Relaxed crystal structures

SrAg2SiSe4 (I222), relaxed in HSE06:
{"group": "I222", "cell": {"a": 7.047, "b": 7.276, "c": 7.931}, "sites": [["Ag", "4i", 0, 0, 0.2969], ["Sr", "2b", 0.5, 0, 0], ["Si", "2d", 0, 0.5, 0], ["Se", "8k", 0.1861, 0.3158, 0.1629]]}
